Relaxed crystal structures

CuAl3 (P4/mmm), relaxed in r2SCAN:
{"group": "P4/mmm", "cell": {"a": 2.774, "c": 7.592}, "sites": [["Cu", "1a", 0, 0, 0], ["Al", "2h", 0.5, 0.5, 0.2229], ["Al", "1b", 0, 0, 0.5]]}

CoAl3 (Pnma), relaxed in r2SCAN:
{"group": "Pnma", "cell": {"a": 6.827, "b": 7.347, "c": 4.475}, "sites": [["Co", "4c", 0.8641, 0.25, 0.9391], ["Al", "4c", 0.0166, 0.25, 0.4268], ["Al", "8d", 0.1682, 0.0674, 0.9096]]}

LiAl3 (I4/mmm), relaxed in r2SCAN:
{"group": "I4/mmm", "cell": {"a": 4.017, "c": 7.96}, "sites": [["Li", "2a", 0, 0, 0], ["Al", "2b", 0, 0, 0.5], ["Al", "4d", 0, 0.5, 0.25]]}

NiAl3 (C2/m), relaxed in r2SCAN:
{"group": "C2/m", "cell": {"a": 17.09, "b": 4.08, "c": 7.384, "beta": 114.92}, "sites": [["Ni", "4i", 0.0142, 0, 0.3249], ["Ni", "4i", 0.2817, 0, 0.7712], ["Al", "2a", 0, 0, 0], ["Al", "2d", 0, 0.5, 0.5], ["Al", "4i", 0.1279, 0, 0.6717], ["Al", "4i", 0.1967, 0, 0.399], ["Al", "4i", 0.2565, 0, 0.1168], ["Al", "4i", 0.4085, 0, 0.1004], ["Al", "4i", 0.4159, 0, 0.7373]]}

PaAl3 (Pm-3m), relaxed in r2SCAN:
{"group": "Pm-3m", "cell": {"a": 4.289}, "sites": [["Pa", "1a", 0, 0, 0], ["Al", "3c", 0, 0.5, 0.5]]}

CoAl3 (Cmcm), no spin, relaxed in r2SCAN:
{"group": "Cmcm", "cell": {"a": 2.894, "b": 9.288, "c": 8.06}, "sites": [["Co", "4c", 0, 0.7411, 0.25], ["Al", "4c", 0, 0.4553, 0.25], ["Al", "8f", 0, 0.1379, 0.0404]]}

SrAl3 (Cmcm), relaxed in r2SCAN:
{"group": "Cmcm", "cell": {"a": 4.459, "b": 19.105, "c": 4.519}, "sites": [["Sr", "4c", 0, 0.1074, 0.25], ["Al", "4c", 0, 0.3295, 0.25], ["Al", "4c", 0, 0.4677, 0.25], ["Al", "4c", 0, 0.7494, 0.25]]}

CaAl3 (Cmcm), relaxed in r2SCAN:
{"group": "Cmcm", "cell": {"a": 4.148, "b": 19.086, "c": 4.45}, "sites": [["Ca", "4c", 0, 0.105, 0.25], ["Al", "4c", 0, 0.3326, 0.25], ["Al", "4c", 0, 0.4675, 0.25], ["Al", "4c", 0, 0.7463, 0.25]]}

CaAl3 (Cmcm), no spin, relaxed in r2SCAN:
{"group": "Cmcm", "cell": {"a": 4.148, "b": 19.087, "c": 4.45}, "sites": [["Ca", "4c", 0, 0.105, 0.25], ["Al", "4c", 0, 0.3326, 0.25], ["Al", "4c", 0, 0.4675, 0.25], ["Al", "4c", 0, 0.7463, 0.25]]}

CaAl3 (P21/m), no spin, relaxed in r2SCAN:
{"group": "P2_1/m", "cell": {"a": 8.148, "b": 4.487, "c": 9.757, "beta": 101.98}, "sites": [["Ca", "2e", 0.1926, 0.25, 0.2758], ["Ca", "2e", 0.6953, 0.25, 0.28], ["Al", "2e", 0.0631, 0.25, 0.5607], ["Al", "2e", 0.0876, 0.25, 0.8358], ["Al", "2e", 0.3797, 0.25, 0.0111], ["Al", "2e", 0.4663, 0.25, 0.5595], ["Al", "2e", 0.5796, 0.25, 0.8316], ["Al", "2e", 0.8743, 0.25, 0.0048]]}

BaAl3 (Cmcm), relaxed in r2SCAN:
{"group": "Cmcm", "cell": {"a": 4.708, "b": 19.302, "c": 4.625}, "sites": [["Ba", "4c", 0, 0.1101, 0.25], ["Al", "4c", 0, 0.3265, 0.25], ["Al", "4c", 0, 0.4678, 0.25], ["Al", "4c", 0, 0.7501, 0.25]]}

RaAl3 (Cmcm), no spin, relaxed in r2SCAN:
{"group": "Cmcm", "cell": {"a": 4.874, "b": 19.457, "c": 4.68}, "sites": [["Ra", "4c", 0, 0.11, 0.25], ["Al", "4c", 0, 0.3246, 0.25], ["Al", "4c", 0, 0.4676, 0.25], ["Al", "4c", 0, 0.7501, 0.25]]}
